Relaxed crystal structures

Cs2Li5Bi2 (P-3m1), relaxed in r2SCAN+rVV10:
{"group": "P-3m1", "cell": {"a": 4.811, "c": 15.064}, "sites": [["Li", "1a", 0, 0, 0], ["Bi", "2d", "1/3", "2/3", 0.1333], ["Li", "2d", "1/3", "2/3", 0.9315], ["Li", "2c", 0, 0, 0.1702], ["Cs", "2d", "1/3", "2/3", 0.6599]]}

K3Li5Bi2 (P-3m1), relaxed in r2SCAN+rVV10:
{"group": "P-3m1", "cell": {"a": 4.762, "c": 17.395}, "sites": [["Li", "1a", 0, 0, 0], ["Bi", "2d", "1/3", "2/3", 0.115], ["Li", "2d", "1/3", "2/3", 0.9409], ["Li", "2c", 0, 0, 0.1493], ["K", "2d", "1/3", "2/3", 0.7265], ["K", "1b", 0, 0, 0.5]]}

K3Li5Bi2 (P-3m1), relaxed in PBEsol:
{"group": "P-3m1", "cell": {"a": 4.741, "c": 17.241}, "sites": [["Li", "1a", 0, 0, 0], ["Bi", "2d", "1/3", "2/3", 0.1153], ["Li", "2d", "1/3", "2/3", 0.9402], ["Li", "2c", 0, 0, 0.1506], ["K", "2d", "1/3", "2/3", 0.7242], ["K", "1b", 0, 0, 0.5]]}

Rb4Li8Bi3 (P-3m1), relaxed in r2SCAN+rVV10:
{"group": "P-3m1", "cell": {"a": 4.789, "c": 26.688}, "sites": [["Bi", "1a", 0, 0, 0], ["Li", "2d", "1/3", "2/3", 0.0411], ["Li", "2d", "1/3", "2/3", 0.9362], ["Li", "2c", 0, 0, 0.1126], ["Bi", "2d", "1/3", "2/3", 0.1488], ["Li", "2d", "1/3", "2/3", 0.8349], ["Rb", "2c", 0, 0, 0.2574], ["Rb", "2d", "1/3", "2/3", 0.4193]]}

CsLi2Bi (P-3m1), relaxed in r2SCAN+rVV10:
{"group": "P-3m1", "cell": {"a": 5.01, "c": 11.73}, "sites": [["Bi", "2d", "1/3", "2/3", 0.1774], ["Li", "2d", "1/3", "2/3", 0.9324], ["Li", "2c", 0, 0, 0.1466], ["Cs", "2d", "1/3", "2/3", 0.6225]]}

CsNaLiBi (P-3m1), relaxed in r2SCAN+rVV10:
{"group": "P-3m1", "cell": {"a": 5.22, "c": 11.875}, "sites": [["Bi", "2d", "1/3", "2/3", 0.2008], ["Na", "2d", "1/3", "2/3", 0.9273], ["Li", "2c", 0, 0, 0.1798], ["Cs", "2d", "1/3", "2/3", 0.6092]]}

CsLiCuBi (P-3m1), relaxed in r2SCAN+rVV10:
{"group": "P-3m1", "cell": {"a": 4.562, "c": 14.657}, "sites": [["Bi", "2d", "1/3", "2/3", 0.1408], ["Li", "2d", "1/3", "2/3", 0.9489], ["Cu", "2c", 0, 0, 0.0963], ["Cs", "2d", "1/3", "2/3", 0.677]]}

CsLi2Bi (R-3m), relaxed in r2SCAN+rVV10:
{"group": "R-3m", "cell": {"a": 4.985, "c": 36.895}, "sites": [["Bi", "6c", 0, 0, 0.3896], ["Li", "6c", 0, 0, 0.3116], ["Li", "6c", 0, 0, 0.0466], ["Cs", "6c", 0, 0, 0.2124]]}

Cs2NaLi3Bi2 (R3m), relaxed in r2SCAN+rVV10:
{"group": "R3m", "cell": {"a": 5.106, "c": 36.52}, "sites": [["Bi", "3a", 0, 0, 0.3938], ["Bi", "3a", 0, 0, 0.6042], ["Na", "3a", 0, 0, 0.3093], ["Li", "3a", 0, 0, 0.6885], ["Li", "3a", 0, 0, 0.0502], ["Li", "3a", 0, 0, 0.9438], ["Cs", "3a", 0, 0, 0.7899], ["Cs", "3a", 0, 0, 0.2065]]}

CsLi2Bi (R-3m), relaxed in r2SCAN+rVV10:
{"group": "R-3m", "cell": {"a": 4.891, "c": 19.399}, "sites": [["Bi", "3a", 0, 0, 0], ["Cs", "3b", 0, 0, 0.5], ["Li", "6c", 0, 0, 0.3177]]}

CsLi2Bi (P63/mmc), relaxed in r2SCAN+rVV10:
{"group": "P6_3/mmc", "cell": {"a": 4.881, "c": 12.979}, "sites": [["Bi", "2a", 0, 0, 0], ["Cs", "2c", "1/3", "2/3", 0.25], ["Li", "4f", "1/3", "2/3", 0.5226]]}
